Relaxed structures from a DFT study of the reaction Si-H + NH3 → Si-NH2 + H2 of one molecule with one Si-H bond in hydrogenated amorphous silicon carbonitride (SiCN:H) with 21% H (modelled as Si46N32C26H28)

They can include metastable forms, forms that only their symmetry keeps from distorting, and reference structures, such as a clean host or a free molecule. Many lattices were held, and may come from another functional. Learned potentials proposed many of the starting structures, and made any amorphous part.

A cell of the film with the gas or its products, at a minimum along the reaction's path (26 C, 31 H, 33 N and 46 Si atoms), relaxed in r2SCAN+rVV10:
136
Lattice="10.6766 -0.1583 -0.1676 -0.1569 11.6929 0.0446 -0.16 0.0459 11.3852" pbc="T T T"
H 10.329 4.435 0.142
H 2.28 1.628 0.239
Si 6.562 5.126 0.203
H 1.862 7.613 0.193
Si 3.733 9.527 0.189
C 6.691 11.138 0.194
C 3.667 11.319 0.324
H 7.449 0.327 0.449
Si 4.674 2.957 0.515
N 5.647 6.637 0.47
N 0.47 4.201 0.802
H 1.398 11.098 0.789
H 0.21 3.271 1.14
H 10.559 7.034 1.234
C 9.493 7.297 1.264
H 6.981 3.046 1.367
C 6.164 3.783 1.38
Si 9.341 9.114 1.44
N 4.891 9.049 1.545
H 0.653 4.811 1.603
H 9.873 0.682 1.695
N 3.859 2.083 1.78
Si 6.149 10.289 1.817
Si 3.952 0.361 2.026
H 8.995 6.641 1.977
Si 4.996 7.354 1.957
H 2.611 7.994 1.956
Si 1.028 11.143 2.2
H 2.635 6.286 2.305
H 5.949 4.033 2.422
C 7.745 9.489 2.39
C 0.065 0.853 2.532
H 0.587 1.815 2.481
C 3.146 7.23 2.529
N 0.069 9.724 2.46
H 6.254 0.824 2.624
H 3.915 2.603 2.661
H 6.93 6.028 2.705
C 5.637 -0.023 2.98
H 3.869 4.791 2.98
H 8.063 10.302 3.079
N 2.515 11.458 3.14
C 6.278 6.702 3.278
Si 7.383 8.228 3.717
H 1.412 4.305 3.785
Si 10.39 8.951 3.854
N 3.928 4.811 3.996
Si 10.263 0.384 4.108
H 8.57 1.937 4.123
H 0.958 8.378 4.212
N 9.058 7.845 4.257
N 8.688 0.965 4.41
Si 2.925 7.654 4.366
H 1.443 1.935 4.691
Si 5.222 5.814 4.673
N 9.975 10.38 4.678
H 6.225 1.957 4.791
Si 2.345 4.912 4.787
Si 2.956 11.149 4.819
N 6.456 9.093 4.905
Si 5.855 0.528 4.974
C 3.28 9.355 5.093
N 0.663 1.585 5.246
N 1.781 6.554 5.157
N 4.369 7.166 5.165
H 7.524 6.52 5.605
Si 4.911 8.687 5.597
N 4.252 0.466 5.71
Si 8.772 7.247 5.869
N 1.739 11.111 6.002
Si 8.63 0.82 6.138
H 2.1 2.97 6.201
H 9.469 2.963 6.167
C 2.5 3.972 6.339
C 5.545 5.208 6.431
Si 9.974 9.829 6.351
Si 6.998 9.673 6.471
C 6.914 11.575 6.486
H 6.5 4.686 6.594
N 9.949 6.234 6.633
Si 0.86 7.051 6.559
N 0.633 8.783 6.579
Si 2.157 9.584 6.579
Si 1.043 0.669 6.677
N 8.805 2.444 6.745
C 8.547 8.807 6.939
C 9.901 11.546 7.008
Si 4.277 3.954 7.069
H 7.693 5.966 7.318
C 5.543 8.802 7.347
Si 4.12 0.972 7.501
N 4.96 2.466 7.675
Si 5.567 6.83 7.729
Si 2.037 4.716 8.023
C 2.19 0.976 8.178
C 1.461 6.469 8.212
C 7.333 6.484 8.203
Si 6.949 0.291 8.304
C 2.779 9.506 8.324
Si 10.256 5.953 8.399
Si 8.925 2.681 8.456
N 3.614 4.514 8.508
Si 8.245 8.01 8.616
Si 4.592 9.773 8.616
N 9.114 4.41 8.793
C 5.014 11.576 8.779
Si 9.686 11.577 8.808
N 7.36 1.932 8.889
N 10.126 1.557 9.142
Si 1.938 10.998 9.11
N 8.073 11.028 9.137
N 1.154 3.827 9.172
Si 2.601 7.726 9.197
Si 5.84 2.673 9.275
C 4.41 6.884 9.263
Si 1.154 2.132 9.393
Si 7.636 5.124 9.374
C 9.807 7.441 9.527
N 0.314 10.645 9.506
C 6.042 4.384 9.864
Si 4.351 5.119 9.855
C 7.294 8.355 10.241
N 4.702 9.297 10.301
Si 0.064 9.16 10.421
Si 5.54 7.807 10.461
Si 5.111 0.192 10.646
Si 7.753 10.126 10.59
N 5.082 1.931 10.651
H 1.6 5.613 10.794
Si 1.81 4.102 10.866
C 1.91 8.507 10.91
N 1.687 2.319 10.982
N 7.974 5.592 11.017
Si 8.616 7.167 10.977
N 3.551 4.315 11.23
N 9.387 9.767 11.236

A cell of the film with the gas or its products, at a minimum along the reaction's path (26 C, 31 H, 33 N and 46 Si atoms), relaxed in r2SCAN+rVV10:
136
Lattice="10.6766 -0.1583 -0.1676 -0.1569 11.6929 0.0446 -0.16 0.0459 11.3852" pbc="T T T"
H 2.432 1.217 -0.025
Si 6.577 5.198 0.193
H 1.817 7.83 0.24
Si 3.719 9.623 0.181
C 6.696 11.194 0.19
C 3.696 11.405 0.348
H 7.449 0.385 0.451
Si 4.758 2.996 0.543
N 5.624 6.685 0.46
H 0.037 4.228 0.67
N 1.026 4.439 0.786
H 1.416 11.102 0.775
H 10.508 7.013 1.23
C 9.466 7.358 1.254
H 7.062 3.147 1.373
C 6.222 3.856 1.386
Si 9.341 9.17 1.428
N 4.879 9.1 1.528
H 9.833 0.618 1.64
N 3.916 2.151 1.802
H 1.27 4.436 1.773
Si 6.141 10.338 1.807
H 8.922 6.717 1.946
Si 3.969 0.427 2.036
Si 4.973 7.404 1.951
H 2.593 8.044 1.959
Si 1.029 11.193 2.177
H 0.471 1.866 2.347
H 2.606 6.337 2.294
H 6.001 4.11 2.425
C 7.737 9.537 2.378
N 0.08 9.76 2.443
C 0.024 0.873 2.472
C 3.127 7.273 2.524
H 6.267 0.864 2.627
H 3.987 2.666 2.684
H 6.906 6.075 2.702
C 5.642 0.023 2.985
H 3.807 4.806 3.024
H 8.047 10.347 3.073
N 2.513 11.526 3.123
C 6.253 6.747 3.273
Si 7.367 8.275 3.704
Si 10.378 8.99 3.832
H 1.369 4.344 3.852
N 3.887 4.847 4.038
Si 10.235 0.427 4.051
H 8.544 1.978 4.066
N 9.041 7.891 4.244
H 0.938 8.411 4.213
N 8.662 1.011 4.37
Si 2.908 7.699 4.359
H 1.41 1.995 4.62
N 9.954 10.424 4.647
Si 5.195 5.859 4.679
H 6.205 2.012 4.78
Si 2.305 4.959 4.841
Si 2.947 11.204 4.794
N 6.441 9.144 4.891
Si 5.846 0.579 4.958
C 3.27 9.408 5.066
N 0.641 1.633 5.182
N 1.773 6.61 5.184
N 4.353 7.22 5.159
H 7.506 6.574 5.595
Si 4.896 8.741 5.582
N 4.242 0.515 5.696
Si 8.753 7.306 5.856
N 1.715 11.156 5.958
Si 8.612 0.884 6.097
H 9.438 3.034 6.108
H 2.048 3.017 6.226
Si 9.953 9.886 6.322
C 7.057 -0.059 6.421
C 2.433 4.018 6.408
C 5.51 5.265 6.441
Si 2.14 9.633 6.54
Si 6.981 9.731 6.452
Si 1.02 0.726 6.611
H 6.459 4.733 6.611
N 9.927 6.302 6.632
Si 0.843 7.105 6.572
N 0.616 8.838 6.576
N 8.786 2.512 6.698
C 10.037 -0.083 6.918
C 8.528 8.869 6.924
Si 4.237 4.013 7.084
H 7.663 6.043 7.297
C 5.524 8.862 7.336
Si 4.11 1.028 7.477
N 4.932 2.527 7.677
Si 5.543 6.89 7.731
C 2.174 1.031 8.107
Si 2.01 4.757 8.128
C 1.426 6.514 8.241
C 7.316 6.552 8.192
Si 6.938 0.355 8.278
C 2.765 9.562 8.291
Si 8.912 2.758 8.408
Si 10.214 6.039 8.396
N 3.608 4.583 8.527
Si 8.221 8.084 8.606
Si 4.579 9.84 8.602
Si 9.819 -0.039 8.715
N 7.357 2 8.847
N 9.112 4.481 8.755
C 5.004 11.642 8.768
Si 1.895 11.045 9.01
N 10.123 1.638 9.077
N 8.062 11.101 9.119
Si 2.577 7.807 9.205
Si 5.842 2.731 9.263
C 4.392 6.944 9.275
Si 1.153 2.135 9.358
N 1.244 3.859 9.383
Si 7.634 5.189 9.356
C 9.791 7.532 9.515
N 0.287 10.729 9.463
C 6.045 4.439 9.856
Si 4.356 5.166 9.869
C 7.277 8.43 10.234
N 4.677 9.369 10.288
Si 0.046 9.262 10.407
Si 5.523 7.88 10.464
Si 5.124 0.249 10.647
Si 7.75 10.198 10.579
N 5.13 1.985 10.659
H 2.196 6.216 10.697
N 1.753 2.032 10.942
C 1.887 8.664 10.903
Si 1.93 3.733 11.04
N 7.962 5.674 10.985
Si 8.609 7.24 10.964
H 1.6 6.002 11.101
N 3.572 4.298 11.235
N 9.382 9.85 11.227

A cell of the film after the reaction, with the volatile product taken out (26 C, 29 H, 33 N and 46 Si atoms), relaxed in r2SCAN+rVV10:
134
Lattice="10.6766 -0.1583 -0.1676 -0.1569 11.6929 0.0446 -0.16 0.0459 11.3852" pbc="T T T"
H 2.229 1.373 0.226
Si 6.563 5.106 0.215
H 1.842 7.566 0.207
Si 3.725 9.495 0.211
C 6.686 11.112 0.212
H 0.021 4.743 0.324
C 3.665 11.289 0.346
N 1.027 4.859 0.439
H 7.442 0.301 0.468
Si 4.689 2.93 0.532
N 5.627 6.604 0.483
H 1.403 11.041 0.809
H 10.521 6.966 1.25
C 9.467 7.27 1.285
H 6.981 3.035 1.385
C 6.161 3.768 1.394
H 1.243 5.083 1.405
Si 9.337 9.083 1.46
N 4.888 9.018 1.562
H 9.83 0.558 1.704
N 3.867 2.061 1.791
Si 6.144 10.261 1.834
Si 3.949 0.337 2.045
H 8.95 6.616 1.985
Si 4.988 7.324 1.977
H 2.597 7.953 1.983
Si 1.02 11.109 2.216
H 2.639 6.252 2.347
H 0.482 1.79 2.407
H 5.939 4.019 2.434
C 7.741 9.465 2.409
C 0.031 0.799 2.525
N 0.075 9.678 2.474
H 6.253 0.794 2.642
C 3.143 7.2 2.56
H 3.915 2.582 2.672
H 6.926 5.999 2.721
C 5.632 -0.051 2.997
H 3.846 4.745 3.017
H 8.055 10.277 3.1
N 2.511 11.434 3.155
C 6.272 6.67 3.293
Si 7.38 8.197 3.732
H 1.395 4.288 3.818
Si 10.388 8.908 3.866
N 3.915 4.776 4.031
Si 10.251 0.344 4.105
H 8.559 1.89 4.118
H 0.951 8.33 4.241
N 9.053 7.809 4.273
N 8.675 0.921 4.418
Si 2.923 7.621 4.394
H 1.417 1.913 4.684
Si 5.218 5.782 4.689
N 9.974 10.339 4.689
H 6.218 1.928 4.809
Si 2.329 4.878 4.824
Si 2.951 11.119 4.831
N 6.453 9.064 4.92
Si 5.85 0.498 4.989
C 3.279 9.325 5.109
N 0.651 1.545 5.246
N 1.79 6.524 5.209
N 4.372 7.136 5.186
H 7.523 6.484 5.621
Si 4.91 8.659 5.613
N 4.247 0.434 5.725
Si 8.769 7.216 5.885
N 1.734 11.076 6.014
Si 8.623 0.789 6.145
H 2.083 2.925 6.215
H 9.445 2.94 6.163
C 2.477 3.926 6.376
C 5.545 5.172 6.441
Si 9.97 9.793 6.362
Si 6.995 9.644 6.484
C 6.907 11.545 6.501
H 6.499 4.648 6.605
Si 0.858 7.016 6.6
N 0.633 8.748 6.61
Si 2.154 9.55 6.592
Si 1.032 0.635 6.677
N 8.792 2.416 6.748
N 9.944 6.209 6.661
C 8.542 8.776 6.953
C 9.893 11.511 7.014
Si 4.273 3.917 7.072
H 7.688 5.941 7.329
C 5.541 8.774 7.364
Si 4.115 0.937 7.512
N 4.952 2.432 7.688
Si 5.565 6.8 7.739
Si 2.041 4.67 8.073
C 2.183 0.938 8.184
C 7.329 6.454 8.217
Si 6.944 0.261 8.317
C 1.444 6.415 8.269
C 2.776 9.469 8.338
Si 10.235 5.934 8.429
Si 8.917 2.656 8.458
N 3.631 4.501 8.504
Si 8.233 7.987 8.633
Si 4.589 9.742 8.633
N 9.121 4.383 8.798
C 5.008 11.546 8.795
Si 9.678 11.544 8.811
N 7.356 1.903 8.897
N 10.122 1.531 9.126
Si 1.928 10.957 9.112
Si 2.599 7.698 9.222
N 8.068 11.001 9.153
Si 5.838 2.641 9.285
N 1.239 3.774 9.286
C 4.41 6.858 9.277
Si 1.143 2.062 9.407
Si 7.641 5.095 9.388
C 9.793 7.424 9.542
N 0.306 10.615 9.521
C 6.046 4.349 9.876
Si 4.366 5.091 9.851
C 7.284 8.333 10.257
N 4.69 9.269 10.32
Si 0.054 9.13 10.441
Si 5.534 7.783 10.48
Si 7.749 10.101 10.608
Si 5.105 0.162 10.664
N 5.076 1.904 10.663
C 1.904 8.465 10.932
N 1.652 2.13 11.032
Si 1.873 3.833 10.956
N 7.96 5.577 11.022
Si 8.609 7.145 10.995
N 3.541 4.279 11.21
N 9.383 9.742 11.255

A cell of the film with the gas or its products, at a minimum along the reaction's path (26 C, 31 H, 33 N and 46 Si atoms), relaxed in r2SCAN+rVV10:
136
Lattice="11.2786 -0.0256 -0.1867 -0.0251 11.1966 0.0234 -0.1869 0.023 10.8884" pbc="T T T"
N 10.201 10.686 -0.04
N 6.549 1.052 0.183
H 0.117 6.099 0.189
H 9.313 10.203 0.183
Si 4.69 0.886 0.312
Si 1.926 2.675 0.261
Si 3.628 5.748 0.271
Si 7.058 5.424 0.482
H 2.373 7.997 0.531
Si 0.43 4.696 0.586
C 1 1.115 0.743
C 3.419 7.691 0.703
Si 9.099 2.928 0.921
N 7.666 3.88 1.003
C 2.29 4.448 1.022
Si 6.914 8.32 1.015
N 7.645 9.936 0.986
H 1.757 0.381 1.073
H 5.151 4.152 1.062
C 5.242 5.258 1.118
N 10.421 4.017 1.393
N 7.771 6.834 1.396
Si 10.798 0.481 1.594
H 4.513 0.99 1.768
H 7.108 3.602 1.808
Si 7.487 0.214 1.875
C 8.977 1.317 1.949
H 10.958 10.232 2.023
N 5.737 8.529 2.24
Si 4.028 8.237 2.404
H 2.613 1.296 2.453
Si 2.618 3.958 2.796
Si 10.474 4.522 3.047
Si 5.169 5.499 2.99
C 2.736 2.116 3.145
Si 8.112 6.428 3.089
H 9.427 9.015 3.299
N 9.844 6.118 3.376
N 3.356 9.602 3.374
C -0.057 1.13 3.512
N 6.924 5.151 3.469
N 4.14 6.907 3.463
Si 9.564 1.804 3.681
H 3.659 1.971 3.7
C 0.982 4.208 3.742
N 4.061 4.381 3.69
C 6.705 10.809 3.657
Si 6.529 8.865 3.76
N 9.286 3.522 3.87
Si 1.159 2.321 4.078
C 10.014 9.028 4.229
Si 4.718 10.446 4.29
H 7.032 2.76 4.46
C 7.592 7.538 4.468
Si 10.743 10.79 4.494
Si 7.748 4.037 4.575
Si 10.568 7.229 4.559
Si 2.509 9.649 5.014
H 5.471 2.962 5.114
Si 4.277 7.431 5.11
C 5.35 8.929 5.11
C 9.369 0.734 5.194
N 0.875 6.875 5.172
Si 7.66 0.05 5.338
H 5.869 1.235 5.349
Si 1.163 5.172 5.285
H 10.524 3.777 5.427
Si 4.174 4.661 5.415
C 3.604 11.177 5.532
Si 8.776 8.436 5.572
N 5.145 6.042 5.69
C 0.932 10.445 5.669
N 1.342 2.162 5.783
H 4.05 2.466 5.918
C 4.907 3.152 6.033
Si 6.798 6.409 5.955
Si 2.022 0.659 6.1
N 6.561 1.115 6.087
C 11.081 4.433 6.114
N 2.685 5.043 6.122
C 2.927 8.176 6.119
N 9.749 7.075 6.176
C 7.835 4.895 6.322
C 7.861 9.767 6.497
Si 6.19 9.035 6.693
Si 9.656 5.387 6.803
Si 1.401 7.462 6.796
H 3.533 8.599 6.933
Si 9.74 1.038 7.006
Si 0.685 3.051 7.091
Si 5.874 2.193 7.263
N 6.637 7.482 7.324
Si 3.954 11.014 7.331
H 8.417 1.298 7.547
Si 0.585 10.268 7.535
N 5.05 9.775 7.694
N 10.737 2.192 7.772
N 0.614 8.605 7.828
N 10.21 10.729 7.787
C 2.146 0.193 7.937
Si 2.6 5.009 7.896
N 1.361 6.185 7.974
H 11.046 8.206 8.072
C 4.616 1.294 8.169
C 2.118 3.293 8.205
Si 8.616 10.03 8.167
Si 7.713 4.402 8.252
N 9.441 4.584 8.423
N 6.957 2.812 8.482
Si 2.951 1.741 8.746
H 5.331 9.815 8.659
H 4.333 6.395 8.936
H 1.114 6.554 8.888
N 8.661 8.446 8.93
H 5.109 0.805 9.006
Si 7.158 7.483 8.971
Si 10.194 3.16 9.108
H 1.589 3.581 9.122
H 3.402 8.634 9.13
N 7.57 11.09 9.208
H 4.513 4.662 9.32
C 3.791 5.493 9.259
H 5.964 5.671 9.25
C 7.039 5.68 9.482
Si 7.494 1.608 9.681
H 9.189 8.394 9.802
H 9.938 0.065 9.974
N 9.018 2.371 10.154
C 6.082 8.424 10.171
N 0.314 3.518 10.257
Si 4.232 8.77 10.345
Si 6.471 10.384 10.448
N 3.205 1.909 10.483
H 0.645 0.862 10.57
H 10.755 10.027 10.691
N 4.652 10.469 10.669

A cell of the film with the gas or its products, at a minimum along the reaction's path (26 C, 31 H, 33 N and 46 Si atoms), relaxed in r2SCAN+rVV10:
136
Lattice="11.2786 -0.0256 -0.1867 -0.0251 11.1966 0.0234 -0.1869 0.023 10.8884" pbc="T T T"
H 0.196 9.691 0.049
N 6.53 1.113 0.197
Si 1.846 2.703 0.222
H 0.078 6.148 0.197
Si 4.665 0.917 0.315
Si 3.602 5.791 0.266
Si 7.023 5.51 0.474
H 2.383 8.069 0.549
C 0.786 1.167 0.623
Si 0.403 4.754 0.584
C 3.42 7.734 0.705
H 11.17 8.331 0.765
H 1.481 0.358 0.917
Si 9.043 3.034 0.912
N 7.625 3.976 1
H 5.144 4.204 1.047
C 2.252 4.478 1.013
Si 6.922 8.393 1.024
N 7.632 10.005 1.005
C 5.212 5.311 1.115
N 10.398 4.069 1.396
N 7.75 6.891 1.404
H 10.443 10.449 1.46
Si 10.668 0.708 1.624
H 4.49 1.024 1.771
H 7.087 3.707 1.822
Si 7.452 0.283 1.856
C 8.901 1.456 1.957
N 5.731 8.576 2.247
H 2.516 1.344 2.362
Si 4.028 8.277 2.406
Si 2.589 3.99 2.783
Si 10.453 4.57 3.049
Si 5.143 5.537 2.987
C 2.675 2.136 3.087
Si 8.086 6.475 3.089
C 11.183 1.096 3.322
H 9.394 9.059 3.285
N 9.825 6.165 3.369
N 3.342 9.639 3.376
N 6.902 5.192 3.472
N 4.126 6.945 3.466
H 3.607 1.942 3.612
Si 9.517 1.856 3.706
C 0.956 4.233 3.74
N 4.034 4.408 3.681
C 6.684 10.868 3.663
Si 6.517 8.919 3.765
N 9.278 3.575 3.893
Si 1.128 2.343 4.065
C 9.996 9.066 4.205
Si 4.704 10.492 4.291
H 7.027 2.802 4.471
C 7.574 7.585 4.473
Si 10.708 10.809 4.516
Si 7.727 4.089 4.587
Si 10.549 7.269 4.555
Si 2.494 9.686 5.014
H 5.462 3.006 5.119
Si 4.267 7.475 5.111
C 5.337 8.976 5.116
C 9.352 0.775 5.206
N 0.859 6.911 5.159
Si 1.141 5.207 5.283
Si 7.636 0.094 5.353
H 5.853 1.282 5.359
H 10.499 3.823 5.431
Si 4.153 4.699 5.409
C 3.608 0.025 5.507
Si 8.758 8.482 5.578
N 5.126 6.081 5.691
C 0.91 10.476 5.667
N 1.295 2.186 5.768
H 4.038 2.5 5.907
C 4.889 3.193 6.032
Si 6.776 6.46 5.964
Si 1.996 0.69 6.099
N 6.54 1.161 6.101
C 11.059 4.478 6.114
N 2.664 5.076 6.116
C 2.913 8.214 6.119
N 9.737 7.121 6.169
C 7.813 4.946 6.324
C 7.856 9.82 6.51
Si 6.183 9.086 6.701
Si 9.634 5.436 6.802
Si 1.385 7.497 6.787
H 3.513 8.637 6.937
Si 9.724 1.073 7.029
Si 0.658 3.09 7.084
Si 5.852 2.242 7.275
N 6.622 7.532 7.33
Si 3.939 11.061 7.33
Si 0.569 10.303 7.543
H 8.398 1.335 7.555
N 5.039 9.829 7.697
N 10.708 2.247 7.775
N 0.6 8.637 7.817
N 10.21 10.773 7.8
C 2.127 0.228 7.932
Si 2.583 5.039 7.89
N 1.342 6.214 7.96
H 11.031 8.249 8.071
C 4.592 1.342 8.182
C 2.097 3.321 8.195
Si 8.624 10.076 8.202
Si 7.685 4.456 8.257
N 9.413 4.646 8.419
N 6.939 2.861 8.488
H 5.324 9.892 8.661
Si 2.918 1.765 8.751
H 4.304 6.435 8.93
H 1.055 6.556 8.871
N 8.66 8.499 8.931
H 5.091 0.844 9.011
Si 7.177 7.548 8.978
Si 10.158 3.222 9.101
H 1.562 3.621 9.104
H 3.404 8.668 9.134
H 5.946 5.758 9.235
N 7.575 11.145 9.225
H 4.5 4.707 9.32
C 3.769 5.529 9.255
C 7.017 5.744 9.478
Si 7.487 1.653 9.69
H 9.319 8.453 9.73
N 8.99 2.45 10.164
N 0.279 3.604 10.232
C 6.089 8.477 10.178
Si 4.24 8.812 10.346
H 0.489 8.249 10.391
H 0.304 0.942 10.472
N 3.129 1.904 10.499
Si 6.489 10.427 10.457
N 11.021 8.707 10.698
N 4.651 10.512 10.664

A cell of the film with the gas or its products, at a minimum along the reaction's path (26 C, 31 H, 33 N and 46 Si atoms), relaxed in r2SCAN+rVV10:
136
Lattice="11.2786 -0.0256 -0.1867 -0.0251 11.1966 0.0234 -0.1869 0.023 10.8884" pbc="T T T"
N 6.527 1.122 0.155
Si 1.865 2.772 0.17
Si 3.592 5.82 0.219
H 0.067 6.208 0.163
Si 4.659 0.945 0.265
Si 7.013 5.511 0.435
Si 0.386 4.803 0.533
H 2.364 8.076 0.463
H 11.216 9.837 0.494
C 0.826 1.26 0.585
C 3.403 7.762 0.647
H 1.525 0.452 0.875
Si 9.045 3.041 0.867
H 9.578 9.885 0.918
N 7.615 3.974 0.957
H 5.121 4.224 1.003
C 2.244 4.527 0.97
Si 6.885 8.393 0.982
N 7.605 10.007 0.963
C 5.201 5.33 1.071
N 10.514 10.248 1.097
N 10.384 4.101 1.342
N 7.737 6.905 1.361
Si 10.698 0.701 1.519
H 4.484 1.042 1.722
Si 7.438 0.299 1.813
H 7.071 3.699 1.773
C 8.914 1.437 1.894
H 0.575 8.014 2.198
N 5.705 8.589 2.205
H 2.531 1.367 2.312
Si 3.999 8.297 2.359
H 1.087 7.561 2.503
Si 2.576 4.013 2.739
Si 5.129 5.553 2.944
C 2.675 2.159 3.037
Si 10.439 4.58 3.003
Si 8.074 6.487 3.052
C 11.185 1.079 3.245
H 9.405 9.055 3.25
N 9.801 6.165 3.349
N 3.329 9.658 3.334
N 6.888 5.205 3.426
N 4.103 6.963 3.42
Si 9.522 1.846 3.641
H 3.602 1.975 3.574
N 4.022 4.427 3.639
C 6.675 10.877 3.62
C 0.942 4.243 3.693
Si 6.501 8.929 3.722
N 9.267 3.567 3.832
Si 1.116 2.342 4.004
C 9.978 9.066 4.186
Si 4.692 10.506 4.25
H 7.01 2.81 4.406
C 7.557 7.596 4.432
Si 7.719 4.091 4.53
Si 10.534 7.276 4.525
Si 10.705 10.805 4.458
Si 2.481 9.7 4.971
H 5.46 3.027 5.073
N 0.842 6.918 5.132
Si 4.25 7.49 5.067
C 5.324 8.99 5.075
C 9.355 0.78 5.155
Si 1.127 5.215 5.24
Si 7.637 0.105 5.309
H 5.856 1.299 5.306
H 10.484 3.83 5.382
Si 4.141 4.713 5.368
C 3.596 0.041 5.462
Si 8.744 8.491 5.54
N 5.112 6.097 5.647
C 0.9 10.485 5.628
N 1.274 2.192 5.711
H 4.037 2.511 5.857
Si 6.765 6.467 5.913
C 4.884 3.208 5.987
Si 1.983 0.703 6.054
N 6.54 1.176 6.052
C 11.044 4.485 6.066
N 2.651 5.086 6.073
N 9.718 7.129 6.139
C 2.898 8.228 6.077
C 7.799 4.95 6.272
C 7.847 9.829 6.476
Si 6.172 9.098 6.658
Si 9.62 5.444 6.757
Si 1.373 7.508 6.754
H 3.501 8.652 6.892
Si 9.722 1.086 6.98
Si 0.647 3.099 7.031
Si 5.848 2.253 7.226
N 6.621 7.543 7.285
Si 3.928 11.075 7.283
H 8.392 1.338 7.504
Si 0.564 10.315 7.505
N 10.701 2.262 7.731
N 5.029 9.843 7.652
Si 2.569 5.052 7.848
N 0.597 8.652 7.79
N 10.203 10.785 7.758
C 2.12 0.245 7.888
N 1.332 6.229 7.928
C 4.588 1.354 8.13
C 2.088 3.331 8.14
H 11.045 8.257 8.066
Si 7.674 4.464 8.208
Si 8.619 10.099 8.161
N 6.934 2.868 8.443
N 9.399 4.66 8.372
H 5.317 9.918 8.614
Si 2.917 1.786 8.702
H 1.083 6.593 8.843
H 4.295 6.446 8.877
Si 7.149 7.552 8.934
N 8.656 8.513 8.913
H 5.085 0.861 8.963
H 1.541 3.624 9.046
Si 10.157 3.246 9.055
H 3.393 8.688 9.078
C 3.759 5.543 9.21
H 5.931 5.759 9.2
N 7.573 11.154 9.191
H 4.487 4.719 9.279
C 7.004 5.75 9.437
Si 7.489 1.667 9.648
H 9.142 8.505 9.814
N 8.991 2.466 10.116
C 6.071 8.49 10.131
N 0.277 3.66 10.175
Si 4.222 8.834 10.292
H 0.345 1.024 10.437
N 3.149 1.958 10.445
Si 6.469 10.444 10.412
N 4.638 10.534 10.614

A cell of the film after the reaction, with the volatile product taken out (26 C, 29 H, 33 N and 46 Si atoms), relaxed in r2SCAN+rVV10:
134
Lattice="11.2786 -0.0256 -0.1867 -0.0251 11.1966 0.0234 -0.1869 0.023 10.8884" pbc="T T T"
N 6.531 1.112 0.155
Si 1.869 2.758 0.172
Si 3.593 5.807 0.224
H 0.085 6.206 0.193
Si 4.663 0.938 0.269
Si 7.017 5.5 0.435
Si 0.395 4.79 0.54
H 2.35 8.061 0.481
C 0.826 1.247 0.585
C 3.393 7.749 0.66
H 1.525 0.435 0.866
Si 9.05 3.029 0.867
H -0.017 9.742 0.882
H 9.58 9.847 0.947
N 7.621 3.964 0.958
H 5.125 4.214 1.004
C 2.252 4.51 0.973
Si 6.884 8.383 0.983
N 7.605 9.995 0.962
C 5.205 5.32 1.073
N 10.505 10.237 1.12
N 10.39 4.087 1.344
N 7.739 6.895 1.36
Si 10.702 0.687 1.525
H 4.491 1.04 1.725
Si 7.444 0.288 1.813
H 7.082 3.694 1.779
C 8.92 1.425 1.893
N 5.705 8.579 2.207
H 2.533 1.354 2.315
Si 4 8.282 2.367
Si 2.584 3.999 2.741
Si 5.136 5.542 2.946
C 2.68 2.145 3.041
Si 10.446 4.569 3.003
Si 8.081 6.477 3.05
C 11.191 1.072 3.249
N 9.813 6.159 3.339
H 9.411 9.049 3.25
N 3.33 9.644 3.339
N 6.896 5.194 3.426
N 4.112 6.949 3.426
Si 9.528 1.837 3.642
H 3.609 1.959 3.575
N 4.03 4.414 3.641
C 6.68 10.866 3.621
C 0.949 4.23 3.694
Si 6.506 8.918 3.722
N 9.273 3.559 3.833
Si 1.123 2.332 4.008
C 9.987 9.057 4.185
Si 4.696 10.494 4.253
H 7.017 2.799 4.408
C 7.564 7.585 4.431
Si 7.725 4.08 4.532
Si 10.542 7.268 4.519
Si 10.711 10.797 4.46
Si 2.486 9.689 4.977
H 5.471 3.02 5.077
N 0.851 6.91 5.122
Si 4.257 7.477 5.071
C 5.33 8.978 5.076
C 9.359 0.77 5.156
Si 1.135 5.207 5.237
Si 7.642 0.094 5.31
H 5.861 1.287 5.308
H 10.492 3.821 5.381
Si 4.147 4.701 5.369
C 3.602 0.029 5.467
Si 8.752 8.479 5.539
C 0.905 10.476 5.631
N 1.283 2.182 5.715
N 5.118 6.085 5.652
H 4.048 2.497 5.854
Si 6.772 6.456 5.914
C 4.891 3.197 5.989
Si 1.99 0.692 6.058
N 6.544 1.164 6.053
C 11.051 4.477 6.065
N 2.657 5.077 6.073
N 9.726 7.117 6.135
C 2.905 8.216 6.08
C 7.806 4.939 6.273
C 7.854 9.818 6.476
Si 6.179 9.088 6.658
Si 9.627 5.434 6.756
Si 1.377 7.499 6.751
H 3.506 8.639 6.897
Si 9.727 1.077 6.982
Si 0.654 3.09 7.032
Si 5.853 2.241 7.228
N 6.628 7.532 7.285
Si 3.934 11.063 7.288
H 8.397 1.33 7.506
Si 0.568 10.306 7.509
N 10.706 2.254 7.732
N 5.034 9.828 7.655
Si 2.573 5.044 7.848
N 0.6 8.642 7.789
N 10.207 10.777 7.76
C 2.126 0.235 7.892
N 1.332 6.218 7.924
C 4.593 1.343 8.133
C 2.094 3.322 8.142
H 11.052 8.246 8.071
Si 7.68 4.454 8.209
Si 8.623 10.089 8.163
N 6.939 2.858 8.444
N 9.404 4.652 8.372
H 5.315 9.882 8.62
Si 2.922 1.776 8.704
H 1.08 6.581 8.838
H 4.296 6.44 8.884
Si 7.15 7.542 8.936
N 8.655 8.504 8.918
H 5.091 0.85 8.966
H 1.549 3.616 9.049
Si 10.162 3.238 9.056
H 3.385 8.684 9.088
C 3.759 5.537 9.214
H 5.934 5.745 9.199
N 7.574 11.144 9.191
H 4.488 4.713 9.282
C 7.007 5.739 9.437
Si 7.494 1.656 9.648
H 9.14 8.501 9.818
N 8.995 2.457 10.116
C 6.066 8.478 10.133
N 0.282 3.654 10.176
Si 4.216 8.827 10.302
H 0.337 1.011 10.439
N 3.153 1.947 10.447
Si 6.469 10.434 10.412
N 4.638 10.526 10.621
